Relaxed structures: I41md NbP(001) on I4/m Ti5Se4(110)

4 cells of NbP(001) on 2 of Ti5Se4(110), with [010] along [001]; the film is strained by +4.5% and +2.4% in the plane and −2.9% along its normal. The learned potential PET-MAD placed the film on the substrate, for up to three pairs of terminations. DFT then relaxed up to 6 Å on each side of the interface, with the rest of the substrate held and the rest of the film rigid, and the same atoms of each slab alone.

The interface (20 Nb, 20 P, 16 Se and 20 Ti atoms), relaxed in r2SCAN+rVV10:
76
Lattice="3.4847 0 0 0 13.6585 0 0 0 38.4" pbc="T T F"
Se 3.484 1.457 6.615
Se 1.741 8.286 6.615
Ti 3.483 6.422 6.92
Ti 1.74 13.251 6.92
Se 1.742 4.587 7.362
Se 3.484 11.417 7.362
Ti 1.742 2.245 8.387
Ti 0 9.075 8.387
Ti 0.001 0.012 8.892
Ti 1.743 6.841 8.892
Ti 3.484 4.64 9.296
Ti 1.742 11.469 9.296
Se 3.483 2.273 10.317
Se 1.741 9.102 10.317
Ti 1.742 0.447 11.051
Se 1.742 5.36 11.105
Ti 0 7.276 11.051
Se 0 12.189 11.105
Se 1.673 1.416 13.448
Se 0.07 8.246 13.448
Ti 1.808 6.328 13.461
Ti 3.42 13.156 13.461
Se 0.069 4.513 14.142
Se 1.674 11.342 14.144
Ti 3.373 2.108 15.3
Ti 1.854 8.937 15.301
Ti 0.145 6.784 15.668
Ti 1.598 13.613 15.668
Ti 1.828 4.502 16.016
Ti 3.4 11.33 16.018
Se 1.542 2.156 17.264
Se 0.201 8.984 17.264
Se 0.157 5.263 17.742
Se 1.587 12.094 17.743
Ti 3.224 0.385 18.106
Ti 2.004 7.212 18.108
Nb 0.98 2.026 20.021
Nb 0.759 8.855 20.021
Nb 0.854 5.454 20.181
Nb 0.883 12.281 20.182
P 2.678 0.38 20.813
P 2.632 3.725 20.847
P 2.544 7.209 20.813
P 2.59 10.553 20.847
Nb 0.9 0.35 22.719
Nb 0.838 7.179 22.72
Nb 0.876 3.744 22.755
Nb 0.862 10.573 22.755
P 2.62 2.037 23.641
P 2.602 5.463 23.64
P 2.602 8.867 23.642
P 2.62 12.292 23.64
Nb 2.611 0.335 25.53
Nb 2.611 3.75 25.53
Nb 2.611 7.165 25.53
Nb 2.611 10.579 25.53
P 0.869 2.044 26.417
P 0.869 5.458 26.417
P 0.869 8.873 26.417
P 0.869 12.288 26.417
Nb 2.612 2.039 28.27
Nb 2.612 5.453 28.27
Nb 2.612 8.868 28.27
Nb 2.612 12.282 28.27
P 0.871 0.33 29.189
P 0.871 3.745 29.189
P 0.871 7.159 29.189
P 0.871 10.574 29.189
Nb 0.877 2.037 31.115
Nb 0.877 5.452 31.115
Nb 0.877 8.866 31.115
Nb 0.877 12.281 31.115
P 2.616 0.329 31.918
P 2.616 3.744 31.918
P 2.616 7.158 31.918
P 2.616 10.573 31.918

The strained slab of I41md NbP(001) alone (20 Nb and 20 P atoms), relaxed in r2SCAN+rVV10:
40
Lattice="3.4847 0 0 0 13.6585 0 0 0 25.6" pbc="T T F"
Nb 0.875 2.036 6.926
Nb 0.875 5.45 6.927
Nb 0.875 8.866 6.928
Nb 0.875 12.281 6.927
P 2.617 0.33 7.414
P 2.617 3.742 7.413
P 2.617 7.157 7.41
P 2.617 10.574 7.411
Nb 0.875 0.325 9.393
Nb 0.875 3.739 9.393
Nb 0.875 7.153 9.392
Nb 0.875 10.569 9.392
P 2.617 2.032 10.318
P 2.617 5.447 10.318
P 2.617 8.861 10.318
P 2.617 12.276 10.318
Nb 2.618 0.325 12.214
Nb 2.618 3.739 12.214
Nb 2.618 7.154 12.214
Nb 2.618 10.568 12.214
P 0.875 2.033 13.101
P 0.875 5.447 13.101
P 0.875 8.862 13.101
P 0.875 12.277 13.101
Nb 2.619 2.028 14.954
Nb 2.619 5.442 14.954
Nb 2.619 8.857 14.954
Nb 2.619 12.272 14.954
P 0.878 0.319 15.873
P 0.878 3.734 15.873
P 0.878 7.149 15.873
P 0.878 10.563 15.873
Nb 0.883 2.026 17.799
Nb 0.883 5.441 17.799
Nb 0.883 8.855 17.799
Nb 0.883 12.27 17.799
P 2.622 0.318 18.601
P 2.622 3.733 18.601
P 2.622 7.147 18.601
P 2.622 10.562 18.601
